Relaxed surfaces of SrBa3Te2Se2 (R-3m)

Miller indices refer to the conventional cell with roughly a = 4.8 Å, c = 46.6 Å. A slab's termination, or an adsorbate's site, needn't be the most stable one. Unless it was free, the lattice is the bulk crystal's, which may come from another functional.

A (01-18) slab (9 Ba, 6 Se, 3 Sr and 6 Te atoms), relaxed in r2SCAN+rVV10 with the first 8 atoms held:
24
Lattice="4.7404 0 0 0 19.0496 0 0 0 22.9022" pbc="T T F"
Se 0 4.704 11.302
Ba 2.37 7.025 11.26
Te 0 9.543 11.356
Sr 2.37 2.535 11.451
Ba 2.37 12.06 11.451
Te 0 14.576 11.546
Se 0 0.366 11.6
Ba 2.37 17.095 11.642
Te 2.37 11.935 7.922
Se 2.37 7.007 8.031
Ba 0 9.374 7.95
Ba 0 14.479 8.088
Te 2.37 16.982 8.087
Ba 0 0.422 8.317
Se 2.37 2.692 8.31
Sr 0 4.82 8.269
Sr 0 0.25 14.633
Se 2.37 2.378 14.592
Ba 0 4.648 14.585
Te 2.37 7.137 14.815
Ba 0 9.641 14.814
Se 2.37 17.113 14.872
Te 2.37 12.185 14.98
Ba 0 14.746 14.952

A (01-18) slab with O added as an adsorbate (18 Ba, 1 O, 12 Se, 6 Sr and 12 Te atoms), relaxed in r2SCAN+rVV10 with the first 32 atoms held:
49
Lattice="9.4807 0 0 0 19.0496 0 0 0 22.9022" pbc="T T F"
Ba 0 9.374 6.7
Ba 4.74 9.374 6.7
Te 2.37 11.935 6.672
Te 7.111 11.935 6.672
Se 2.37 7.007 6.781
Se 7.111 7.007 6.781
Ba 0 14.479 6.838
Ba 4.74 14.479 6.838
Te 2.37 16.982 6.837
Te 7.111 16.982 6.837
Sr 0 4.82 7.019
Sr 4.74 4.82 7.019
Ba 0 0.422 7.067
Ba 4.74 0.422 7.067
Se 2.37 2.692 7.06
Se 7.111 2.692 7.06
Ba 2.37 7.025 10.01
Ba 7.111 7.025 10.01
Se 0 4.704 10.052
Se 4.74 4.704 10.052
Te 0 9.543 10.106
Te 4.74 9.543 10.106
Sr 2.37 2.535 10.201
Sr 7.111 2.535 10.201
Ba 2.37 12.06 10.201
Ba 7.111 12.06 10.201
Te 0 14.576 10.296
Te 4.74 14.576 10.296
Se 0 0.366 10.35
Se 4.74 0.366 10.35
Ba 2.37 17.095 10.392
Ba 7.111 17.095 10.392
Se 2.37 2.426 13.337
Se 7.111 2.431 13.335
Ba 0.022 4.632 13.33
Ba 4.718 4.632 13.33
Sr 4.754 0.268 13.384
Sr 9.467 0.268 13.384
Te 7.11 7.067 13.586
Te 2.37 7.207 13.56
Ba 4.863 9.559 13.556
Ba 9.359 9.559 13.556
Se 7.111 17.179 13.623
Se 2.371 17.279 13.589
Te 7.11 12.177 13.736
Te 2.37 11.892 13.81
Ba 0.093 14.786 13.759
Ba 4.648 14.786 13.759
O 2.371 13.833 14.223

A (01-18) slab with O added as an adsorbate (18 Ba, 1 O, 12 Se, 6 Sr and 12 Te atoms), relaxed in r2SCAN+rVV10 with the first 32 atoms held:
49
Lattice="9.4807 0 0 0 19.0496 0 0 0 22.9022" pbc="T T F"
Ba 0 9.374 6.7
Ba 4.74 9.374 6.7
Te 2.37 11.935 6.672
Te 7.111 11.935 6.672
Se 2.37 7.007 6.781
Se 7.111 7.007 6.781
Ba 0 14.479 6.838
Ba 4.74 14.479 6.838
Te 2.37 16.982 6.837
Te 7.111 16.982 6.837
Sr 0 4.82 7.019
Sr 4.74 4.82 7.019
Ba 0 0.422 7.067
Ba 4.74 0.422 7.067
Se 2.37 2.692 7.06
Se 7.111 2.692 7.06
Ba 2.37 7.025 10.01
Ba 7.111 7.025 10.01
Se 0 4.704 10.052
Se 4.74 4.704 10.052
Te 0 9.543 10.106
Te 4.74 9.543 10.106
Sr 2.37 2.535 10.201
Sr 7.111 2.535 10.201
Ba 2.37 12.06 10.201
Ba 7.111 12.06 10.201
Te 0 14.576 10.296
Te 4.74 14.576 10.296
Se 0 0.366 10.35
Se 4.74 0.366 10.35
Ba 2.37 17.095 10.392
Ba 7.111 17.095 10.392
Se 2.125 2.4 13.35
Se 7.261 2.355 13.303
Ba 9.376 4.77 13.346
Sr 9.397 0.116 13.402
Sr 4.846 0.237 13.441
Ba 4.706 4.524 13.406
Te 2.366 7.121 13.567
Te 7.048 7.152 13.583
Ba 4.712 9.636 13.567
Ba 9.465 9.625 13.567
Se 7.131 17.032 13.636
Se 2.372 17.109 13.624
Te 2.359 12.165 13.734
Te 7.1 12.168 13.73
Ba 0.011 14.704 13.706
Ba 4.727 14.723 13.703
O 3.793 2.256 14.074

A (01-18) slab with O added as an adsorbate (18 Ba, 1 O, 12 Se, 6 Sr and 12 Te atoms), relaxed in r2SCAN+rVV10 with the first 32 atoms held:
49
Lattice="9.4807 0 0 0 19.0496 0 0 0 22.9022" pbc="T T F"
Ba 0 9.374 6.7
Ba 4.74 9.374 6.7
Te 2.37 11.935 6.672
Te 7.111 11.935 6.672
Se 2.37 7.007 6.781
Se 7.111 7.007 6.781
Ba 0 14.479 6.838
Ba 4.74 14.479 6.838
Te 2.37 16.982 6.837
Te 7.111 16.982 6.837
Sr 0 4.82 7.019
Sr 4.74 4.82 7.019
Ba 0 0.422 7.067
Ba 4.74 0.422 7.067
Se 2.37 2.692 7.06
Se 7.111 2.692 7.06
Ba 2.37 7.025 10.01
Ba 7.111 7.025 10.01
Se 0 4.704 10.052
Se 4.74 4.704 10.052
Te 0 9.543 10.106
Te 4.74 9.543 10.106
Sr 2.37 2.535 10.201
Sr 7.111 2.535 10.201
Ba 2.37 12.06 10.201
Ba 7.111 12.06 10.201
Te 0 14.576 10.296
Te 4.74 14.576 10.296
Se 0 0.366 10.35
Se 4.74 0.366 10.35
Ba 2.37 17.095 10.392
Ba 7.111 17.095 10.392
Sr 4.896 0.18 13.396
Sr 9.324 0.183 13.396
Se 2.376 2.1 13.398
Se 7.112 2.369 13.356
Ba 0.08 4.682 13.406
Ba 4.667 4.682 13.401
Te 2.371 7.29 13.5
Te 7.113 7.16 13.578
Ba 4.76 9.663 13.562
Ba 9.46 9.664 13.562
Se 7.11 17.059 13.637
Se 2.371 17.203 13.606
Te 2.37 12.212 13.734
Te 7.11 12.239 13.728
Ba 0.02 14.732 13.696
Ba 4.717 14.73 13.696
O 2.38 3.821 14.025

A (01-18) slab with O added as an adsorbate (18 Ba, 1 O, 12 Se, 6 Sr and 12 Te atoms), relaxed in r2SCAN+rVV10 with the first 32 atoms held:
49
Lattice="9.4807 0 0 0 19.0496 0 0 0 22.9022" pbc="T T F"
Ba 0 9.374 6.7
Ba 4.74 9.374 6.7
Te 2.37 11.935 6.672
Te 7.111 11.935 6.672
Se 2.37 7.007 6.781
Se 7.111 7.007 6.781
Ba 0 14.479 6.838
Ba 4.74 14.479 6.838
Te 2.37 16.982 6.837
Te 7.111 16.982 6.837
Sr 0 4.82 7.019
Sr 4.74 4.82 7.019
Ba 0 0.422 7.067
Ba 4.74 0.422 7.067
Se 2.37 2.692 7.06
Se 7.111 2.692 7.06
Ba 2.37 7.025 10.01
Ba 7.111 7.025 10.01
Se 0 4.704 10.052
Se 4.74 4.704 10.052
Te 0 9.543 10.106
Te 4.74 9.543 10.106
Sr 2.37 2.535 10.201
Sr 7.111 2.535 10.201
Ba 2.37 12.06 10.201
Ba 7.111 12.06 10.201
Te 0 14.576 10.296
Te 4.74 14.576 10.296
Se 0 0.366 10.35
Se 4.74 0.366 10.35
Ba 2.37 17.095 10.392
Ba 7.111 17.095 10.392
O 2.37 1.761 12.606
Sr 0.189 0.38 13.346
Sr 4.552 0.38 13.346
Se 7.111 2.45 13.311
Ba 4.79 4.714 13.345
Ba 9.431 4.714 13.346
Te 2.37 7.148 13.547
Te 7.111 7.179 13.593
Ba 0.011 9.697 13.566
Ba 4.729 9.697 13.566
Se 2.37 17.135 13.623
Se 7.111 17.175 13.601
Te 2.37 12.226 13.73
Te 7.111 12.207 13.728
Ba 4.766 14.819 13.704
Ba 9.455 14.819 13.704
Se 2.37 2.504 14.314

A (01-18) slab with O added as an adsorbate (18 Ba, 1 O, 12 Se, 6 Sr and 12 Te atoms), relaxed in r2SCAN+rVV10 with the first 32 atoms held:
49
Lattice="9.4807 0 0 0 19.0496 0 0 0 22.9022" pbc="T T F"
Ba 0 9.374 6.7
Ba 4.74 9.374 6.7
Te 2.37 11.935 6.672
Te 7.111 11.935 6.672
Se 2.37 7.007 6.781
Se 7.111 7.007 6.781
Ba 0 14.479 6.838
Ba 4.74 14.479 6.838
Te 2.37 16.982 6.837
Te 7.111 16.982 6.837
Sr 0 4.82 7.019
Sr 4.74 4.82 7.019
Ba 0 0.422 7.067
Ba 4.74 0.422 7.067
Se 2.37 2.692 7.06
Se 7.111 2.692 7.06
Ba 2.37 7.025 10.01
Ba 7.111 7.025 10.01
Se 0 4.704 10.052
Se 4.74 4.704 10.052
Te 0 9.543 10.106
Te 4.74 9.543 10.106
Sr 2.37 2.535 10.201
Sr 7.111 2.535 10.201
Ba 2.37 12.06 10.201
Ba 7.111 12.06 10.201
Te 0 14.576 10.296
Te 4.74 14.576 10.296
Se 0 0.366 10.35
Se 4.74 0.366 10.35
Ba 2.37 17.095 10.392
Ba 7.111 17.095 10.392
O 1.168 12.155 12.699
Se 2.429 2.366 13.344
Se 7.152 2.373 13.342
Ba 0.065 4.622 13.334
Ba 4.796 4.654 13.333
Sr 0.053 0.212 13.385
Sr 4.789 0.261 13.378
Te 7.259 7.115 13.544
Te 2.406 7.152 13.549
Ba 4.904 9.455 13.534
Ba 0.14 9.845 13.49
Ba 0.163 14.46 13.611
Se 2.438 17.078 13.609
Se 7.216 17.121 13.608
Ba 4.909 14.916 13.696
Te 7.011 12.166 13.847
Te 2.713 12.147 13.991

A (01-18) slab with O added as an adsorbate (18 Ba, 1 O, 12 Se, 6 Sr and 12 Te atoms), relaxed in r2SCAN+rVV10 with the first 32 atoms held:
49
Lattice="9.4807 0 0 0 19.0496 0 0 0 22.9022" pbc="T T F"
Ba 0 9.374 6.7
Ba 4.74 9.374 6.7
Te 2.37 11.935 6.672
Te 7.111 11.935 6.672
Se 2.37 7.007 6.781
Se 7.111 7.007 6.781
Ba 0 14.479 6.838
Ba 4.74 14.479 6.838
Te 2.37 16.982 6.837
Te 7.111 16.982 6.837
Sr 0 4.82 7.019
Sr 4.74 4.82 7.019
Ba 0 0.422 7.067
Ba 4.74 0.422 7.067
Se 2.37 2.692 7.06
Se 7.111 2.692 7.06
Ba 2.37 7.025 10.01
Ba 7.111 7.025 10.01
Se 0 4.704 10.052
Se 4.74 4.704 10.052
Te 0 9.543 10.106
Te 4.74 9.543 10.106
Sr 2.37 2.535 10.201
Sr 7.111 2.535 10.201
Ba 2.37 12.06 10.201
Ba 7.111 12.06 10.201
Te 0 14.576 10.296
Te 4.74 14.576 10.296
Se 0 0.366 10.35
Se 4.74 0.366 10.35
Ba 2.37 17.095 10.392
Ba 7.111 17.095 10.392
O 1.457 7.1 12.613
Se 2.42 2.412 13.322
Se 7.186 2.402 13.333
Ba 4.855 4.561 13.318
Ba 0.156 4.853 13.275
Sr 4.787 0.244 13.379
Sr 0.041 0.29 13.381
Ba 0.188 9.391 13.466
Te 7.076 7.135 13.581
Ba 4.883 9.748 13.566
Se 2.428 17.115 13.621
Se 7.156 17.112 13.619
Te 2.425 12.146 13.705
Te 7.248 12.15 13.718
Ba 0.065 14.739 13.7
Ba 4.808 14.722 13.696
Te 2.552 7.096 14.311

A (01-18) slab with S added as an adsorbate (18 Ba, 1 S, 12 Se, 6 Sr and 12 Te atoms), relaxed in r2SCAN+rVV10 with the first 32 atoms held:
49
Lattice="9.4807 0 0 0 19.0496 0 0 0 22.9022" pbc="T T F"
Ba 0 9.374 6.7
Ba 4.74 9.374 6.7
Te 2.37 11.935 6.672
Te 7.111 11.935 6.672
Se 2.37 7.007 6.781
Se 7.111 7.007 6.781
Ba 0 14.479 6.838
Ba 4.74 14.479 6.838
Te 2.37 16.982 6.837
Te 7.111 16.982 6.837
Sr 0 4.82 7.019
Sr 4.74 4.82 7.019
Ba 0 0.422 7.067
Ba 4.74 0.422 7.067
Se 2.37 2.692 7.06
Se 7.111 2.692 7.06
Ba 2.37 7.025 10.01
Ba 7.111 7.025 10.01
Se 0 4.704 10.052
Se 4.74 4.704 10.052
Te 0 9.543 10.106
Te 4.74 9.543 10.106
Sr 2.37 2.535 10.201
Sr 7.111 2.535 10.201
Ba 2.37 12.06 10.201
Ba 7.111 12.06 10.201
Te 0 14.576 10.296
Te 4.74 14.576 10.296
Se 0 0.366 10.35
Se 4.74 0.366 10.35
Ba 2.37 17.095 10.392
Ba 7.111 17.095 10.392
Se 2.37 2.38 13.344
Se 7.11 2.376 13.338
Ba 4.748 4.665 13.334
Ba 9.471 4.665 13.334
Sr 0.015 0.301 13.38
Sr 4.724 0.302 13.379
Te 2.369 7.07 13.477
Te 7.109 7.144 13.574
Te 2.37 12.37 13.616
Se 2.369 17.114 13.623
Se 7.11 17.184 13.632
Ba 0.04 9.618 13.673
Ba 4.691 9.624 13.676
Te 7.107 12.24 13.729
Ba 4.835 14.864 13.729
Ba 9.382 14.863 13.73
S 2.359 10.773 15.419

A (01-18) slab with S added as an adsorbate (18 Ba, 1 S, 12 Se, 6 Sr and 12 Te atoms), relaxed in r2SCAN+rVV10 with the first 32 atoms held:
49
Lattice="9.4807 0 0 0 19.0496 0 0 0 22.9022" pbc="T T F"
Ba 0 9.374 6.7
Ba 4.74 9.374 6.7
Te 2.37 11.935 6.672
Te 7.111 11.935 6.672
Se 2.37 7.007 6.781
Se 7.111 7.007 6.781
Ba 0 14.479 6.838
Ba 4.74 14.479 6.838
Te 2.37 16.982 6.837
Te 7.111 16.982 6.837
Sr 0 4.82 7.019
Sr 4.74 4.82 7.019
Ba 0 0.422 7.067
Ba 4.74 0.422 7.067
Se 2.37 2.692 7.06
Se 7.111 2.692 7.06
Ba 2.37 7.025 10.01
Ba 7.111 7.025 10.01
Se 0 4.704 10.052
Se 4.74 4.704 10.052
Te 0 9.543 10.106
Te 4.74 9.543 10.106
Sr 2.37 2.535 10.201
Sr 7.111 2.535 10.201
Ba 2.37 12.06 10.201
Ba 7.111 12.06 10.201
Te 0 14.576 10.296
Te 4.74 14.576 10.296
Se 0 0.366 10.35
Se 4.74 0.366 10.35
Ba 2.37 17.095 10.392
Ba 7.111 17.095 10.392
Se 2.371 2.356 13.336
Se 7.113 2.448 13.343
Ba 0.02 4.682 13.332
Ba 4.721 4.681 13.333
Sr 4.861 0.334 13.394
Sr 9.361 0.333 13.396
Se 2.372 17.257 13.546
Te 2.37 7.141 13.561
Te 7.11 7.123 13.554
Ba 4.747 9.639 13.568
Ba 9.473 9.638 13.568
Se 7.111 17.165 13.618
Te 2.369 12.111 13.658
Te 7.111 12.169 13.742
Ba 0.025 14.694 13.796
Ba 4.709 14.701 13.797
S 2.365 16.041 15.42

A (01-18) slab with S added as an adsorbate (18 Ba, 1 S, 12 Se, 6 Sr and 12 Te atoms), relaxed in r2SCAN+rVV10 with the first 32 atoms held:
49
Lattice="9.4807 0 0 0 19.0496 0 0 0 22.9022" pbc="T T F"
Ba 0 9.374 6.7
Ba 4.74 9.374 6.7
Te 2.37 11.935 6.672
Te 7.111 11.935 6.672
Se 2.37 7.007 6.781
Se 7.111 7.007 6.781
Ba 0 14.479 6.838
Ba 4.74 14.479 6.838
Te 2.37 16.982 6.837
Te 7.111 16.982 6.837
Sr 0 4.82 7.019
Sr 4.74 4.82 7.019
Ba 0 0.422 7.067
Ba 4.74 0.422 7.067
Se 2.37 2.692 7.06
Se 7.111 2.692 7.06
Ba 2.37 7.025 10.01
Ba 7.111 7.025 10.01
Se 0 4.704 10.052
Se 4.74 4.704 10.052
Te 0 9.543 10.106
Te 4.74 9.543 10.106
Sr 2.37 2.535 10.201
Sr 7.111 2.535 10.201
Ba 2.37 12.06 10.201
Ba 7.111 12.06 10.201
Te 0 14.576 10.296
Te 4.74 14.576 10.296
Se 0 0.366 10.35
Se 4.74 0.366 10.35
Ba 2.37 17.095 10.392
Ba 7.111 17.095 10.392
Se 2.386 2.36 13.338
Se 7.125 2.411 13.349
Ba 0.025 4.645 13.339
Ba 4.741 4.662 13.339
Sr 4.831 0.34 13.389
Sr 9.421 0.231 13.479
Se 2.507 17.078 13.531
Te 2.384 7.135 13.562
Te 7.125 7.132 13.557
Ba 0.024 9.627 13.568
Ba 4.751 9.631 13.567
Se 6.985 17.103 13.566
Te 7.153 12.146 13.74
Te 2.376 12.184 13.723
Ba 4.832 14.62 13.731
Ba 9.468 14.794 13.795
S 1.188 17.286 15.323

A (01-18) slab with S added as an adsorbate (18 Ba, 1 S, 12 Se, 6 Sr and 12 Te atoms), relaxed in r2SCAN+rVV10 with the first 32 atoms held:
49
Lattice="9.4807 0 0 0 19.0496 0 0 0 22.9022" pbc="T T F"
Ba 0 9.374 6.7
Ba 4.74 9.374 6.7
Te 2.37 11.935 6.672
Te 7.111 11.935 6.672
Se 2.37 7.007 6.781
Se 7.111 7.007 6.781
Ba 0 14.479 6.838
Ba 4.74 14.479 6.838
Te 2.37 16.982 6.837
Te 7.111 16.982 6.837
Sr 0 4.82 7.019
Sr 4.74 4.82 7.019
Ba 0 0.422 7.067
Ba 4.74 0.422 7.067
Se 2.37 2.692 7.06
Se 7.111 2.692 7.06
Ba 2.37 7.025 10.01
Ba 7.111 7.025 10.01
Se 0 4.704 10.052
Se 4.74 4.704 10.052
Te 0 9.543 10.106
Te 4.74 9.543 10.106
Sr 2.37 2.535 10.201
Sr 7.111 2.535 10.201
Ba 2.37 12.06 10.201
Ba 7.111 12.06 10.201
Te 0 14.576 10.296
Te 4.74 14.576 10.296
Se 0 0.366 10.35
Se 4.74 0.366 10.35
Ba 2.37 17.095 10.392
Ba 7.111 17.095 10.392
Se 2.369 2.466 13.255
Ba 4.748 4.643 13.328
Ba 9.473 4.644 13.328
Se 7.109 2.363 13.361
Sr 0.049 0.281 13.489
Sr 4.689 0.278 13.49
Se 2.378 16.909 13.506
Te 2.371 7.126 13.564
Te 7.111 7.144 13.555
Ba 0.019 9.598 13.56
Ba 4.724 9.598 13.56
Se 7.11 17.055 13.628
Te 7.114 12.102 13.737
Te 2.372 12.183 13.729
Ba 4.841 14.64 13.733
Ba 9.387 14.642 13.732
S 2.358 18.289 15.259

A (01-18) slab with S added as an adsorbate (18 Ba, 1 S, 12 Se, 6 Sr and 12 Te atoms), relaxed in r2SCAN+rVV10 with the first 32 atoms held:
49
Lattice="9.4807 0 0 0 19.0496 0 0 0 22.9022" pbc="T T F"
Ba 0 9.374 6.7
Ba 4.74 9.374 6.7
Te 2.37 11.935 6.672
Te 7.111 11.935 6.672
Se 2.37 7.007 6.781
Se 7.111 7.007 6.781
Ba 0 14.479 6.838
Ba 4.74 14.479 6.838
Te 2.37 16.982 6.837
Te 7.111 16.982 6.837
Sr 0 4.82 7.019
Sr 4.74 4.82 7.019
Ba 0 0.422 7.067
Ba 4.74 0.422 7.067
Se 2.37 2.692 7.06
Se 7.111 2.692 7.06
Ba 2.37 7.025 10.01
Ba 7.111 7.025 10.01
Se 0 4.704 10.052
Se 4.74 4.704 10.052
Te 0 9.543 10.106
Te 4.74 9.543 10.106
Sr 2.37 2.535 10.201
Sr 7.111 2.535 10.201
Ba 2.37 12.06 10.201
Ba 7.111 12.06 10.201
Te 0 14.576 10.296
Te 4.74 14.576 10.296
Se 0 0.366 10.35
Se 4.74 0.366 10.35
Ba 2.37 17.095 10.392
Ba 7.111 17.095 10.392
Se 2.386 2.387 13.342
Se 7.115 2.389 13.339
Ba 0.02 4.638 13.337
Ba 4.747 4.657 13.338
Sr 0.019 0.253 13.384
Sr 4.743 0.283 13.381
Te 7.168 7.115 13.581
Te 2.353 7.151 13.563
Ba 4.816 9.497 13.572
Te 6.921 12.197 13.611
Se 2.38 17.126 13.623
Se 7.145 17.154 13.633
Ba 9.472 9.743 13.676
Te 2.595 12.216 13.696
Ba 4.824 14.921 13.728
Ba 9.47 14.667 13.785
S 0.921 12.177 15.429
